Relaxed structures from a DFT study of these cases:
- SiH4 adsorbed on amorphous Al2O3 with 7.2 OH per nm²
- the reaction O-H* + SiH4 → O-SiH3* + H2 on amorphous Al2O3 with 7.2 OH per nm²
- the reaction SiH4 → SiH3* + H* on amorphous Al2O3 with 7.2 OH per nm²

They can include metastable forms and reference structures, such as a clean host or a free molecule. Learned potentials proposed many of the starting structures, and made any amorphous part.

A slab (Al36H18O61Si), relaxed in r2SCAN+rVV10 with the first 52 atoms held:
116
Lattice="10.3634 0 0 -0.0736 10.699 0 0 0 27.5" pbc="T T F"
H 0.559 4.656 6
H 9.607 0.713 6.198
H 5.632 10.403 6.731
O 0.467 5.129 6.828
O 9.748 10.666 6.761
H 9.216 6.821 7.071
O 5.081 10.394 7.52
H 5.85 3.325 7.611
H 1.074 0.032 7.696
O 8.667 6.339 7.703
O 9.895 2.857 7.856
O 7.309 9.059 7.923
O 7.394 1.112 8.008
O 5.21 2.731 8.013
O 2.407 3.369 8.13
Al 9.449 4.684 8.081
Al 1.776 5.05 8.104
O 2.843 6.349 8.106
Al 8.641 10.293 8.097
O 1.708 0.529 8.281
Al 1.059 2.227 8.485
Al 5.694 1.061 8.626
O 7.882 4.029 8.639
O 9.609 8.793 8.656
Al 8.473 2.212 8.85
Al 5.698 9.097 8.78
Al 8.071 7.672 8.858
O 3.776 9.044 9.201
Al 3.864 3.176 9.336
O 0.419 4.942 9.326
O 9.387 0.712 9.424
Al 3.141 7.388 9.432
O 4.031 1.361 9.509
O 6.329 7.542 9.528
Al 2.936 10.63 9.5
O 5.972 10.427 9.972
Al 6.879 4.149 10.114
O 0.801 2.328 10.245
O 5.134 4.168 10.174
Al 10.305 8.272 10.16
O 1.593 7.613 10.329
O 9.011 7.104 10.36
O 7.605 2.534 10.503
O 2.728 4.054 10.619
Al 0.226 0.58 10.739
O 4.096 6.629 10.674
Al 0.954 4.024 10.782
O 1.936 10.629 10.955
O 7.274 5.504 11.122
Al 5.875 6.843 11.183
O 9.971 9.604 11.252
Al 4.009 4.947 11.604
Al 5.878 10.121 11.64
Al 8.895 5.929 11.706
O 10.069 4.555 11.959
Al 8.007 1.817 12.094
Al 1.99 7.278 12.079
O 9.727 1.312 12.206
O 6.367 8.452 12.193
O 4.38 10.548 12.495
O 6.869 0.556 12.584
O 2.479 5.654 12.568
O 5.234 5.975 12.62
O 0.28 7.432 12.668
Al 2.548 10.402 12.682
O 4.49 3.602 12.81
Al 10.103 9.139 12.902
O 2.747 8.532 13.063
O 7.604 3.118 13.181
O 2.296 1.45 13.278
O 8.626 5.928 13.515
O 0.894 10.24 13.525
Al 0.38 1.226 13.722
Al 3.501 2.547 13.795
Al 6.009 3.341 13.811
Al 9.704 4.35 13.834
Al 7.072 8.513 13.87
Al 5.362 0.232 14.034
O 8.821 8.612 13.953
Al 2.258 5.402 14.298
Al 5.142 6.154 14.323
O 0.213 2.889 14.365
O 5.053 1.91 14.498
Al 9.952 7.05 14.457
O 0.559 5.526 14.556
H 1.624 3.343 14.846
O 2.581 3.72 14.8
O 6.499 7.151 14.802
O 6.621 9.987 14.788
O 6.035 4.726 14.934
O 3.498 6.559 14.887
Al 2.85 8.354 14.933
O 3.899 9.983 14.897
O 9.428 0.835 14.953
Al 7.652 5.634 15.102
O 0.986 8.055 15.167
O 8.648 4.161 15.362
Al 8.026 10.659 15.684
Al 9.235 2.509 15.768
O 8.857 6.762 15.946
H 3.907 10.098 15.865
H 1.971 1.072 16.101
H 0.848 8.366 16.07
O 7.595 1.604 16.272
H 8.563 7.606 16.347
O 2.991 8.624 16.691
O 8.411 9.418 16.838
H 6.97 1.87 16.946
O 10.148 2.456 17.246
H 3.014 7.886 17.298
Si 2.386 1.261 17.512
H 3.784 0.734 17.597
H 8.945 9.65 17.599
H 10.303 3.279 17.709
H 2.461 2.693 17.874
H 1.547 0.479 18.441

A slab (Al36H18O61Si), relaxed in r2SCAN+rVV10 with the first 52 atoms held:
116
Lattice="10.3634 0 0 -0.0736 10.699 0 0 0 27.5" pbc="T T F"
H 0.559 4.656 6
H 9.607 0.713 6.198
H 5.632 10.403 6.731
O 0.467 5.129 6.828
O 9.748 10.666 6.761
H 9.216 6.821 7.071
O 5.081 10.394 7.52
H 5.85 3.325 7.611
H 1.074 0.032 7.696
O 8.667 6.339 7.703
O 9.895 2.857 7.856
O 7.309 9.059 7.923
O 7.394 1.112 8.008
O 5.21 2.731 8.013
O 2.407 3.369 8.13
Al 9.449 4.684 8.081
Al 1.776 5.05 8.104
O 2.843 6.349 8.106
Al 8.641 10.293 8.097
O 1.708 0.529 8.281
Al 1.059 2.227 8.485
Al 5.694 1.061 8.626
O 7.882 4.029 8.639
O 9.609 8.793 8.656
Al 8.473 2.212 8.85
Al 5.698 9.097 8.78
Al 8.071 7.672 8.858
O 3.776 9.044 9.201
Al 3.864 3.176 9.336
O 0.419 4.942 9.326
O 9.387 0.712 9.424
Al 3.141 7.388 9.432
O 4.031 1.361 9.509
O 6.329 7.542 9.528
Al 2.936 10.63 9.5
O 5.972 10.427 9.972
Al 6.879 4.149 10.114
O 0.801 2.328 10.245
O 5.134 4.168 10.174
Al 10.305 8.272 10.16
O 1.593 7.613 10.329
O 9.011 7.104 10.36
O 7.605 2.534 10.503
O 2.728 4.054 10.619
Al 0.226 0.58 10.739
O 4.096 6.629 10.674
Al 0.954 4.024 10.782
O 1.936 10.629 10.955
O 7.274 5.504 11.122
Al 5.875 6.843 11.183
O 9.971 9.604 11.252
Al 4.009 4.947 11.604
Al 5.887 10.122 11.641
Al 8.893 5.935 11.7
O 10.054 4.546 11.953
Al 8.016 1.818 12.089
Al 1.987 7.267 12.082
O 9.745 1.327 12.217
O 6.373 8.449 12.191
O 4.389 10.536 12.495
O 6.888 0.554 12.576
O 2.477 5.65 12.57
O 5.233 5.973 12.622
O 0.262 7.417 12.657
Al 2.554 10.397 12.684
O 4.514 3.568 12.768
Al 10.099 9.122 12.898
O 2.73 8.534 13.06
O 7.633 3.122 13.184
O 2.307 1.431 13.305
O 8.609 5.926 13.511
O 0.882 10.225 13.534
Al 0.407 1.206 13.717
Al 3.49 2.586 13.828
Al 6.009 3.334 13.782
Al 9.672 4.361 13.808
Al 7.063 8.505 13.87
Al 5.349 0.232 14.039
O 8.815 8.618 13.961
O 0.3 2.916 14.342
Al 2.266 5.357 14.314
Al 5.124 6.144 14.327
O 5.068 1.909 14.496
O 0.545 5.512 14.534
Al 9.952 7.036 14.458
H 1.244 3.251 14.663
O 2.623 3.739 14.794
O 6.487 7.145 14.805
O 6.626 9.991 14.783
O 9.414 0.918 14.943
O 6.042 4.716 14.918
O 3.487 6.575 14.884
Al 2.839 8.341 14.933
O 3.908 9.964 14.898
Al 7.636 5.629 15.092
O 0.97 8.045 15.163
O 8.652 4.138 15.345
Al 8.047 10.647 15.653
Al 9.159 2.511 15.856
O 8.85 6.736 15.942
H 3.908 10.075 15.866
H 0.808 8.418 16.038
H 1.96 1.03 16.119
O 7.6 1.557 16.346
H 8.569 7.582 16.349
O 2.959 8.65 16.69
O 8.5 9.413 16.788
H 6.928 1.784 16.989
O 10.127 2.504 17.283
H 2.928 7.924 17.311
Si 2.432 1.25 17.507
H 3.839 0.75 17.561
H 0.103 3.337 17.611
H 8.954 9.664 17.594
H 2.484 2.688 17.847
H 1.628 0.477 18.476

A slab (Al36H18O61Si), relaxed in r2SCAN+rVV10 with the first 52 atoms held:
116
Lattice="10.3634 0 0 -0.0736 10.699 0 0 0 27.5" pbc="T T F"
H 0.559 4.656 6
H 9.607 0.713 6.198
H 5.632 10.403 6.731
O 0.467 5.129 6.828
O 9.748 10.666 6.761
H 9.216 6.821 7.071
O 5.081 10.394 7.52
H 5.85 3.325 7.611
H 1.074 0.032 7.696
O 8.667 6.339 7.703
O 9.895 2.857 7.856
O 7.309 9.059 7.923
O 7.394 1.112 8.008
O 5.21 2.731 8.013
O 2.407 3.369 8.13
Al 9.449 4.684 8.081
Al 1.776 5.05 8.104
O 2.843 6.349 8.106
Al 8.641 10.293 8.097
O 1.708 0.529 8.281
Al 1.059 2.227 8.485
Al 5.694 1.061 8.626
O 7.882 4.029 8.639
O 9.609 8.793 8.656
Al 8.473 2.212 8.85
Al 5.698 9.097 8.78
Al 8.071 7.672 8.858
O 3.776 9.044 9.201
Al 3.864 3.176 9.336
O 0.419 4.942 9.326
O 9.387 0.712 9.424
Al 3.141 7.388 9.432
O 4.031 1.361 9.509
O 6.329 7.542 9.528
Al 2.936 10.63 9.5
O 5.972 10.427 9.972
Al 6.879 4.149 10.114
O 0.801 2.328 10.245
O 5.134 4.168 10.174
Al 10.305 8.272 10.16
O 1.593 7.613 10.329
O 9.011 7.104 10.36
O 7.605 2.534 10.503
O 2.728 4.054 10.619
Al 0.226 0.58 10.739
O 4.096 6.629 10.674
Al 0.954 4.024 10.782
O 1.936 10.629 10.955
O 7.274 5.504 11.122
Al 5.875 6.843 11.183
O 9.971 9.604 11.252
Al 4.009 4.947 11.604
Al 5.889 10.124 11.643
Al 8.89 5.935 11.706
O 10.051 4.544 11.953
Al 8.022 1.817 12.087
Al 1.989 7.265 12.081
O 9.749 1.328 12.211
O 6.371 8.449 12.193
O 4.389 10.534 12.503
O 6.891 0.559 12.575
O 2.475 5.647 12.567
O 5.233 5.973 12.619
O 0.265 7.419 12.66
Al 2.553 10.394 12.687
O 4.518 3.565 12.766
Al 10.093 9.123 12.896
O 2.737 8.531 13.059
O 7.655 3.124 13.188
O 2.308 1.426 13.325
O 8.603 5.923 13.52
O 0.881 10.221 13.531
Al 0.4 1.2 13.712
Al 3.496 2.587 13.83
Al 6.021 3.33 13.776
Al 9.648 4.352 13.811
Al 7.061 8.498 13.873
Al 5.341 0.23 14.048
O 8.812 8.619 13.956
Al 2.262 5.35 14.31
Al 5.132 6.134 14.323
O 0.29 2.908 14.355
Al 9.961 7.031 14.449
O 5.075 1.91 14.496
O 0.542 5.499 14.528
H 1.237 3.25 14.659
O 2.616 3.732 14.796
O 6.486 7.144 14.817
O 6.617 9.986 14.784
O 9.402 0.908 14.922
O 6.046 4.708 14.903
O 3.494 6.559 14.877
Al 2.85 8.327 14.928
O 3.883 9.983 14.91
Al 7.636 5.632 15.14
O 0.991 8.034 15.164
O 8.652 4.137 15.368
Al 8.043 10.644 15.65
Al 9.175 2.502 15.859
O 8.881 6.759 15.935
H 3.89 10.044 15.882
H 0.862 8.309 16.08
H 8.597 7.606 16.339
O 7.612 1.554 16.351
O 3 8.596 16.692
O 8.476 9.416 16.8
H 6.994 1.785 17.045
O 10.1 2.461 17.306
H 6.819 5.645 17.294
H 3.109 7.844 17.272
H 0.386 3.136 17.494
H 9.011 9.675 17.552
H 6.95 3.52 18.409
Si 7.315 4.951 18.515
H 8.774 5.122 18.642
H 6.601 5.553 19.664

A slab (Al36H18O61Si), relaxed in r2SCAN+rVV10 with the first 52 atoms held:
116
Lattice="10.3634 0 0 -0.0736 10.699 0 0 0 27.5" pbc="T T F"
H 0.559 4.656 6
H 9.607 0.713 6.198
H 5.632 10.403 6.731
O 0.467 5.129 6.828
O 9.748 10.666 6.761
H 9.216 6.821 7.071
O 5.081 10.394 7.52
H 5.85 3.325 7.611
H 1.074 0.032 7.696
O 8.667 6.339 7.703
O 9.895 2.857 7.856
O 7.309 9.059 7.923
O 7.394 1.112 8.008
O 5.21 2.731 8.013
O 2.407 3.369 8.13
Al 9.449 4.684 8.081
Al 1.776 5.05 8.104
O 2.843 6.349 8.106
Al 8.641 10.293 8.097
O 1.708 0.529 8.281
Al 1.059 2.227 8.485
Al 5.694 1.061 8.626
O 7.882 4.029 8.639
O 9.609 8.793 8.656
Al 8.473 2.212 8.85
Al 5.698 9.097 8.78
Al 8.071 7.672 8.858
O 3.776 9.044 9.201
Al 3.864 3.176 9.336
O 0.419 4.942 9.326
O 9.387 0.712 9.424
Al 3.141 7.388 9.432
O 4.031 1.361 9.509
O 6.329 7.542 9.528
Al 2.936 10.63 9.5
O 5.972 10.427 9.972
Al 6.879 4.149 10.114
O 0.801 2.328 10.245
O 5.134 4.168 10.174
Al 10.305 8.272 10.16
O 1.593 7.613 10.329
O 9.011 7.104 10.36
O 7.605 2.534 10.503
O 2.728 4.054 10.619
Al 0.226 0.58 10.739
O 4.096 6.629 10.674
Al 0.954 4.024 10.782
O 1.936 10.629 10.955
O 7.274 5.504 11.122
Al 5.875 6.843 11.183
O 9.971 9.604 11.252
Al 4.009 4.947 11.604
Al 5.888 10.121 11.64
Al 8.893 5.936 11.7
O 10.053 4.546 11.952
Al 8.017 1.818 12.088
Al 1.986 7.266 12.083
O 9.745 1.326 12.217
O 6.373 8.448 12.19
O 4.389 10.535 12.494
O 6.889 0.554 12.575
O 2.476 5.65 12.57
O 5.233 5.973 12.622
O 0.261 7.418 12.658
Al 2.554 10.396 12.685
O 4.514 3.568 12.767
Al 10.097 9.122 12.898
O 2.73 8.533 13.06
O 7.634 3.122 13.184
O 2.307 1.431 13.304
O 8.608 5.926 13.511
O 0.881 10.224 13.534
Al 0.406 1.205 13.718
Al 3.49 2.586 13.827
Al 6.01 3.333 13.781
Al 9.67 4.36 13.808
Al 7.061 8.503 13.87
Al 5.347 0.232 14.038
O 8.813 8.619 13.961
O 0.298 2.916 14.341
Al 2.264 5.356 14.314
Al 5.122 6.143 14.327
O 5.068 1.909 14.496
O 0.544 5.511 14.534
Al 9.952 7.036 14.459
H 1.24 3.25 14.663
O 2.623 3.739 14.794
O 6.486 7.144 14.805
O 6.622 9.989 14.78
O 9.414 0.916 14.945
O 6.041 4.715 14.918
O 3.487 6.573 14.884
Al 2.839 8.34 14.933
O 3.899 9.97 14.896
Al 7.635 5.629 15.092
O 0.971 8.044 15.164
O 8.65 4.139 15.346
Al 8.043 10.646 15.65
Al 9.154 2.511 15.855
O 8.849 6.737 15.943
H 3.896 10.086 15.863
H 0.814 8.407 16.046
H 1.93 1.014 16.122
O 7.592 1.557 16.337
H 8.567 7.583 16.349
O 2.961 8.646 16.69
O 8.49 9.413 16.789
H 6.903 1.79 16.959
O 10.121 2.503 17.282
H 2.946 7.915 17.307
H 3.831 0.759 17.535
Si 2.423 1.258 17.498
H 0.069 3.338 17.629
H 8.94 9.665 17.596
H 2.478 2.701 17.815
H 1.637 0.498 18.491

A slab (Al36H18O61Si), relaxed in r2SCAN+rVV10 with the first 52 atoms held:
116
Lattice="10.3634 0 0 -0.0736 10.699 0 0 0 27.5" pbc="T T F"
H 0.559 4.656 6
H 9.607 0.713 6.198
H 5.632 10.403 6.731
O 0.467 5.129 6.828
O 9.748 10.666 6.761
H 9.216 6.821 7.071
O 5.081 10.394 7.52
H 5.85 3.325 7.611
H 1.074 0.032 7.696
O 8.667 6.339 7.703
O 9.895 2.857 7.856
O 7.309 9.059 7.923
O 7.394 1.112 8.008
O 5.21 2.731 8.013
O 2.407 3.369 8.13
Al 9.449 4.684 8.081
Al 1.776 5.05 8.104
O 2.843 6.349 8.106
Al 8.641 10.293 8.097
O 1.708 0.529 8.281
Al 1.059 2.227 8.485
Al 5.694 1.061 8.626
O 7.882 4.029 8.639
O 9.609 8.793 8.656
Al 8.473 2.212 8.85
Al 5.698 9.097 8.78
Al 8.071 7.672 8.858
O 3.776 9.044 9.201
Al 3.864 3.176 9.336
O 0.419 4.942 9.326
O 9.387 0.712 9.424
Al 3.141 7.388 9.432
O 4.031 1.361 9.509
O 6.329 7.542 9.528
Al 2.936 10.63 9.5
O 5.972 10.427 9.972
Al 6.879 4.149 10.114
O 0.801 2.328 10.245
O 5.134 4.168 10.174
Al 10.305 8.272 10.16
O 1.593 7.613 10.329
O 9.011 7.104 10.36
O 7.605 2.534 10.503
O 2.728 4.054 10.619
Al 0.226 0.58 10.739
O 4.096 6.629 10.674
Al 0.954 4.024 10.782
O 1.936 10.629 10.955
O 7.274 5.504 11.122
Al 5.875 6.843 11.183
O 9.971 9.604 11.252
Al 4.009 4.947 11.604
Al 5.888 10.121 11.64
Al 8.893 5.935 11.7
O 10.054 4.546 11.953
Al 8.016 1.817 12.089
Al 1.986 7.267 12.082
O 9.745 1.327 12.217
O 6.373 8.449 12.19
O 4.389 10.536 12.495
O 6.889 0.554 12.576
O 2.476 5.65 12.57
O 5.233 5.973 12.622
O 0.262 7.417 12.657
Al 2.554 10.397 12.684
O 4.514 3.568 12.768
Al 10.098 9.122 12.898
O 2.73 8.534 13.06
O 7.633 3.121 13.185
O 2.307 1.431 13.305
O 8.609 5.926 13.511
O 0.881 10.225 13.534
Al 0.407 1.205 13.717
Al 3.49 2.587 13.828
Al 6.009 3.333 13.782
Al 9.672 4.361 13.808
Al 7.062 8.504 13.87
Al 5.348 0.232 14.038
O 8.814 8.618 13.961
O 0.299 2.916 14.343
Al 2.265 5.357 14.314
Al 5.123 6.144 14.327
O 5.068 1.909 14.496
O 0.545 5.512 14.534
Al 9.951 7.037 14.458
H 1.243 3.251 14.664
O 2.622 3.739 14.794
O 6.487 7.145 14.805
O 6.624 9.99 14.781
O 9.414 0.917 14.944
O 6.041 4.715 14.918
O 3.487 6.574 14.884
Al 2.839 8.341 14.934
O 3.905 9.966 14.897
Al 7.636 5.629 15.092
O 0.969 8.045 15.163
O 8.651 4.139 15.345
Al 8.045 10.647 15.652
Al 9.157 2.511 15.855
O 8.849 6.737 15.943
H 3.905 10.078 15.865
H 0.808 8.416 16.04
H 1.959 1.038 16.12
O 7.596 1.558 16.341
H 8.567 7.582 16.349
O 2.96 8.648 16.69
O 8.494 9.413 16.789
H 6.919 1.787 16.978
O 10.124 2.501 17.283
H 2.927 7.92 17.31
Si 2.422 1.248 17.513
H 3.83 0.751 17.569
H 0.085 3.335 17.622
H 8.948 9.665 17.594
H 2.467 2.684 17.868
H 1.616 0.464 18.471

A slab (Al36H14O61), relaxed in r2SCAN+rVV10 with the first 52 atoms held:
111
Lattice="10.3634 0 0 -0.0736 10.699 0 0 0 27.5" pbc="T T F"
H 0.559 4.656 6
H 9.607 0.713 6.198
H 5.632 10.403 6.731
O 0.467 5.129 6.828
O 9.748 10.666 6.761
H 9.216 6.821 7.071
O 5.081 10.394 7.52
H 5.85 3.325 7.611
H 1.074 0.032 7.696
O 8.667 6.339 7.703
O 9.895 2.857 7.856
O 7.309 9.059 7.923
O 7.394 1.112 8.008
O 5.21 2.731 8.013
O 2.407 3.369 8.13
Al 9.449 4.684 8.081
Al 1.776 5.05 8.104
O 2.843 6.349 8.106
Al 8.641 10.293 8.097
O 1.708 0.529 8.281
Al 1.059 2.227 8.485
Al 5.694 1.061 8.626
O 7.882 4.029 8.639
O 9.609 8.793 8.656
Al 8.473 2.212 8.85
Al 5.698 9.097 8.78
Al 8.071 7.672 8.858
O 3.776 9.044 9.201
Al 3.864 3.176 9.336
O 0.419 4.942 9.326
O 9.387 0.712 9.424
Al 3.141 7.388 9.432
O 4.031 1.361 9.509
O 6.329 7.542 9.528
Al 2.936 10.63 9.5
O 5.972 10.427 9.972
Al 6.879 4.149 10.114
O 0.801 2.328 10.245
O 5.134 4.168 10.174
Al 10.305 8.272 10.16
O 1.593 7.613 10.329
O 9.011 7.104 10.36
O 7.605 2.534 10.503
O 2.728 4.054 10.619
Al 0.226 0.58 10.739
O 4.096 6.629 10.674
Al 0.954 4.024 10.782
O 1.936 10.629 10.955
O 7.274 5.504 11.122
Al 5.875 6.843 11.183
O 9.971 9.604 11.252
Al 4.009 4.947 11.604
Al 5.878 10.121 11.641
Al 8.893 5.928 11.705
O 10.07 4.555 11.958
Al 8.005 1.817 12.093
Al 1.992 7.278 12.08
O 9.726 1.315 12.201
O 6.366 8.452 12.193
O 4.379 10.546 12.499
O 6.87 0.553 12.584
O 2.478 5.653 12.567
O 5.235 5.974 12.619
O 0.284 7.436 12.673
Al 2.545 10.401 12.687
O 4.49 3.604 12.811
Al 10.099 9.14 12.902
O 2.75 8.532 13.067
O 7.601 3.119 13.176
O 2.297 1.444 13.296
O 8.629 5.93 13.514
O 0.889 10.241 13.525
Al 0.371 1.227 13.716
Al 3.503 2.55 13.797
Al 6.011 3.341 13.811
Al 9.707 4.35 13.834
Al 7.071 8.514 13.872
Al 5.357 0.234 14.038
O 8.82 8.613 13.955
Al 2.26 5.396 14.297
Al 5.145 6.152 14.322
O 0.222 2.89 14.362
O 5.054 1.912 14.497
Al 9.957 7.053 14.458
O 0.562 5.527 14.556
H 1.615 3.338 14.832
O 2.577 3.714 14.804
O 6.5 7.151 14.802
O 6.614 9.987 14.792
O 9.41 0.843 14.932
O 6.039 4.726 14.933
O 3.501 6.551 14.883
Al 2.855 8.346 14.934
O 3.879 10.004 14.904
Al 7.656 5.632 15.101
O 0.996 8.054 15.179
O 8.651 4.158 15.356
Al 8.024 10.664 15.683
Al 9.242 2.509 15.777
O 8.861 6.763 15.944
H 3.899 10.072 15.876
H 0.862 8.338 16.092
O 7.599 1.605 16.289
H 8.564 7.606 16.346
O 3.04 8.598 16.689
O 8.411 9.423 16.836
H 7.055 1.852 17.036
O 10.139 2.424 17.249
H 3.121 7.851 17.28
H 8.962 9.656 17.585
H 0.104 3.222 17.659

A slab (Al36H14O61), relaxed in r2SCAN+rVV10 with the first 52 atoms held:
111
Lattice="10.3634 0 0 -0.0736 10.699 0 0 0 27.5" pbc="T T F"
H 0.559 4.656 6
H 9.607 0.713 6.198
H 5.632 10.403 6.731
O 0.467 5.129 6.828
O 9.748 10.666 6.761
H 9.216 6.821 7.071
O 5.081 10.394 7.52
H 5.85 3.325 7.611
H 1.074 0.032 7.696
O 8.667 6.339 7.703
O 9.895 2.857 7.856
O 7.309 9.059 7.923
O 7.394 1.112 8.008
O 5.21 2.731 8.013
O 2.407 3.369 8.13
Al 9.449 4.684 8.081
Al 1.776 5.05 8.104
O 2.843 6.349 8.106
Al 8.641 10.293 8.097
O 1.708 0.529 8.281
Al 1.059 2.227 8.485
Al 5.694 1.061 8.626
O 7.882 4.029 8.639
O 9.609 8.793 8.656
Al 8.473 2.212 8.85
Al 5.698 9.097 8.78
Al 8.071 7.672 8.858
O 3.776 9.044 9.201
Al 3.864 3.176 9.336
O 0.419 4.942 9.326
O 9.387 0.712 9.424
Al 3.141 7.388 9.432
O 4.031 1.361 9.509
O 6.329 7.542 9.528
Al 2.936 10.63 9.5
O 5.972 10.427 9.972
Al 6.879 4.149 10.114
O 0.801 2.328 10.245
O 5.134 4.168 10.174
Al 10.305 8.272 10.16
O 1.593 7.613 10.329
O 9.011 7.104 10.36
O 7.605 2.534 10.503
O 2.728 4.054 10.619
Al 0.226 0.58 10.739
O 4.096 6.629 10.674
Al 0.954 4.024 10.782
O 1.936 10.629 10.955
O 7.274 5.504 11.122
Al 5.875 6.843 11.183
O 9.971 9.604 11.252
Al 4.009 4.947 11.604
Al 5.886 10.122 11.642
Al 8.892 5.934 11.701
O 10.054 4.546 11.953
Al 8.014 1.817 12.089
Al 1.986 7.267 12.083
O 9.744 1.331 12.209
O 6.372 8.449 12.191
O 4.387 10.534 12.499
O 6.889 0.552 12.577
O 2.475 5.649 12.569
O 5.234 5.972 12.621
O 0.264 7.42 12.661
Al 2.551 10.396 12.689
O 4.511 3.569 12.77
Al 10.093 9.123 12.898
O 2.731 8.533 13.064
O 7.629 3.124 13.178
O 2.306 1.428 13.322
O 8.611 5.926 13.511
O 0.876 10.226 13.533
Al 0.397 1.206 13.71
Al 3.491 2.588 13.832
Al 6.01 3.334 13.782
Al 9.672 4.359 13.809
Al 7.06 8.505 13.871
Al 5.342 0.234 14.044
O 8.812 8.62 13.962
O 0.302 2.915 14.343
Al 2.266 5.354 14.312
Al 5.126 6.141 14.325
O 5.069 1.912 14.497
O 0.546 5.512 14.534
Al 9.955 7.037 14.46
H 1.247 3.25 14.659
O 2.621 3.737 14.8
O 6.488 7.144 14.805
O 6.617 9.989 14.786
O 9.395 0.921 14.918
O 6.043 4.715 14.918
O 3.489 6.568 14.879
Al 2.843 8.336 14.935
O 3.879 9.992 14.904
Al 7.639 5.625 15.093
O 0.976 8.045 15.172
O 8.653 4.134 15.341
Al 8.046 10.647 15.65
Al 9.167 2.509 15.862
O 8.852 6.736 15.942
H 3.88 10.07 15.875
H 0.814 8.397 16.056
H 8.57 7.582 16.349
O 7.609 1.553 16.363
O 3.004 8.622 16.689
O 8.5 9.412 16.783
H 7.006 1.762 17.076
O 10.114 2.462 17.291
H 3.002 7.883 17.295
H 0.308 3.195 17.542
H 8.956 9.668 17.587

A slab (Al36H16O61Si), relaxed in r2SCAN+rVV10 with the first 52 atoms held:
114
Lattice="10.3634 0 0 -0.0736 10.699 0 0 0 27.5" pbc="T T F"
H 0.559 4.656 6
H 9.607 0.713 6.198
H 5.632 10.403 6.731
O 0.467 5.129 6.828
O 9.748 10.666 6.761
H 9.216 6.821 7.071
O 5.081 10.394 7.52
H 5.85 3.325 7.611
H 1.074 0.032 7.696
O 8.667 6.339 7.703
O 9.895 2.857 7.856
O 7.309 9.059 7.923
O 7.394 1.112 8.008
O 5.21 2.731 8.013
O 2.407 3.369 8.13
Al 9.449 4.684 8.081
Al 1.776 5.05 8.104
O 2.843 6.349 8.106
Al 8.641 10.293 8.097
O 1.708 0.529 8.281
Al 1.059 2.227 8.485
Al 5.694 1.061 8.626
O 7.882 4.029 8.639
O 9.609 8.793 8.656
Al 8.473 2.212 8.85
Al 5.698 9.097 8.78
Al 8.071 7.672 8.858
O 3.776 9.044 9.201
Al 3.864 3.176 9.336
O 0.419 4.942 9.326
O 9.387 0.712 9.424
Al 3.141 7.388 9.432
O 4.031 1.361 9.509
O 6.329 7.542 9.528
Al 2.936 10.63 9.5
O 5.972 10.427 9.972
Al 6.879 4.149 10.114
O 0.801 2.328 10.245
O 5.134 4.168 10.174
Al 10.305 8.272 10.16
O 1.593 7.613 10.329
O 9.011 7.104 10.36
O 7.605 2.534 10.503
O 2.728 4.054 10.619
Al 0.226 0.58 10.739
O 4.096 6.629 10.674
Al 0.954 4.024 10.782
O 1.936 10.629 10.955
O 7.274 5.504 11.122
Al 5.875 6.843 11.183
O 9.971 9.604 11.252
Al 4.009 4.947 11.604
Al 5.889 10.115 11.643
Al 8.893 5.936 11.696
O 10.058 4.551 11.956
Al 8.009 1.815 12.089
Al 1.984 7.267 12.083
O 9.741 1.333 12.204
O 6.378 8.445 12.201
O 4.387 10.524 12.5
O 6.89 0.543 12.582
O 2.475 5.65 12.568
O 5.231 5.97 12.621
O 0.259 7.418 12.652
Al 2.55 10.394 12.69
O 4.501 3.565 12.765
Al 10.093 9.123 12.898
O 2.72 8.533 13.07
O 7.608 3.124 13.167
O 2.3 1.426 13.315
O 8.618 5.935 13.509
O 0.87 10.229 13.538
Al 0.391 1.212 13.704
Al 3.484 2.583 13.827
Al 5.995 3.319 13.777
Al 9.699 4.371 13.809
Al 7.068 8.502 13.889
Al 5.344 0.223 14.046
O 8.821 8.603 13.972
O 0.313 2.923 14.335
Al 2.272 5.355 14.312
Al 5.118 6.141 14.325
Al 9.943 7.049 14.45
O 5.056 1.901 14.489
O 0.555 5.53 14.54
H 1.261 3.251 14.66
O 2.622 3.738 14.798
O 6.497 7.123 14.797
O 6.622 9.983 14.802
O 9.376 0.942 14.896
O 6.028 4.703 14.91
O 3.483 6.575 14.881
Al 2.83 8.34 14.945
O 3.884 9.983 14.905
Al 7.622 5.601 15.048
O 0.952 8.052 15.177
O 8.651 4.13 15.318
Al 8.031 10.685 15.665
Al 9.151 2.512 15.844
O 8.846 6.691 15.942
H 3.878 10.075 15.875
H 0.733 8.538 15.983
O 7.556 1.612 16.301
O 2.993 8.649 16.688
O 8.567 9.598 16.888
H 6.993 1.807 17.051
O 10.096 2.435 17.272
H 2.822 7.96 17.328
H 0.18 3.202 17.624
Si 9.171 6.776 17.56
H 9.09 9.99 17.592
H 10.304 7.691 17.828
H 9.583 5.42 18.014
H 7.957 7.161 18.309
